Relaxed crystal structures

Ti2Si (P63/mmc), relaxed in r2SCAN:
{"group": "P6_3/mmc", "cell": {"a": 4.424, "c": 5.297}, "sites": [["Ti", "2a", 0, 0, 0], ["Ti", "2d", "1/3", "2/3", 0.75], ["Si", "2c", "1/3", "2/3", 0.25]]}

Ti4GaAs (P-6m2), relaxed in r2SCAN:
{"group": "P-6m2", "cell": {"a": 4.502, "c": 5.345}, "sites": [["Ti", "2g", 0, 0, 0.2511], ["Ti", "1e", "2/3", "1/3", 0], ["Ti", "1d", "1/3", "2/3", 0.5], ["Ga", "1c", "1/3", "2/3", 0], ["As", "1f", "2/3", "1/3", 0.5]]}

Ti11VSi6 (P-31m), relaxed in r2SCAN:
{"group": "P-31m", "cell": {"a": 7.642, "c": 5.269}, "sites": [["V", "1a", 0, 0, 0], ["Ti", "1b", 0, 0, 0.5], ["Ti", "2c", "1/3", "2/3", 0], ["Ti", "2d", "1/3", "2/3", 0.5], ["Ti", "6k", 0.669, 0, 0.244], ["Si", "6k", 0.334, 0, 0.2516]]}

Ti3InB (Pm-3m), relaxed in r2SCAN:
{"group": "Pm-3m", "cell": {"a": 4.32}, "sites": [["In", "1a", 0, 0, 0], ["B", "1b", 0.5, 0.5, 0.5], ["Ti", "3c", 0, 0.5, 0.5]]}

Ti2Ge (Pnma), relaxed in r2SCAN:
{"group": "Pnma", "cell": {"a": 6.726, "b": 3.575, "c": 8.213}, "sites": [["Ti", "4c", 0.0511, 0.25, 0.6668], ["Ti", "4c", 0.1295, 0.25, 0.064], ["Ge", "4c", 0.7404, 0.25, 0.1367]]}

Ti2Ge (P4/nmm), relaxed in r2SCAN:
{"group": "P4/nmm", "origin": 2, "cell": {"a": 3.708, "c": 7.133}, "sites": [["Ti", "2a", 0.75, 0.25, 0], ["Ti", "2c", 0.25, 0.25, 0.3576], ["Ge", "2c", 0.25, 0.25, 0.7252]]}

Ti4GaGe (P-6m2), relaxed in r2SCAN:
{"group": "P-6m2", "cell": {"a": 4.497, "c": 5.404}, "sites": [["Ti", "2g", 0, 0, 0.2546], ["Ti", "1e", "2/3", "1/3", 0], ["Ti", "1d", "1/3", "2/3", 0.5], ["Ga", "1c", "1/3", "2/3", 0], ["Ge", "1f", "2/3", "1/3", 0.5]]}

Ti4GaGe (P-6), relaxed in r2SCAN:
{"group": "P-6", "cell": {"a": 7.024, "c": 6.929}, "sites": [["Ti", "6l", 0.3999, 0.0034, 0.2513], ["Ti", "3j", 0.7333, -0.0003, 0], ["Ti", "3k", 0.7347, -0.0005, 0.5], ["Ge", "2g", 0, 0, 0.2494], ["Ga", "1c", "1/3", "2/3", 0], ["Ga", "1d", "1/3", "2/3", 0.5], ["Ga", "1e", "2/3", "1/3", 0], ["Ge", "1f", "2/3", "1/3", 0.5]]}

Ti4GaGe (Pmma), relaxed in r2SCAN:
{"group": "Pmma", "cell": {"a": 5.403, "b": 4.499, "c": 7.783}, "sites": [["Ti", "2a", 0, 0, 0], ["Ti", "2d", 0, 0.5, 0.5], ["Ti", "2e", 0.25, 0, 0.6675], ["Ti", "2f", 0.25, 0.5, 0.1659], ["Ga", "2e", 0.25, 0, 0.3348], ["Ge", "2f", 0.25, 0.5, 0.8316]]}

Ti4GaGe (P-6m2), relaxed in revTPSS:
{"group": "P-6m2", "cell": {"a": 4.471, "c": 5.364}, "sites": [["Ti", "2g", 0, 0, 0.2527], ["Ti", "1e", "2/3", "1/3", 0], ["Ti", "1d", "1/3", "2/3", 0.5], ["Ga", "1c", "1/3", "2/3", 0], ["Ge", "1f", "2/3", "1/3", 0.5]]}

Ti4GaGe (P-6), relaxed in revTPSS:
{"group": "P-6", "cell": {"a": 7.002, "c": 6.824}, "sites": [["Ti", "6l", 0.3981, 0.0037, 0.2518], ["Ti", "3j", 0.732, -0.0007, 0], ["Ti", "3k", 0.7341, -0.0007, 0.5], ["Ge", "2g", 0, 0, 0.249], ["Ga", "1c", "1/3", "2/3", 0], ["Ga", "1d", "1/3", "2/3", 0.5], ["Ga", "1e", "2/3", "1/3", 0], ["Ge", "1f", "2/3", "1/3", 0.5]]}
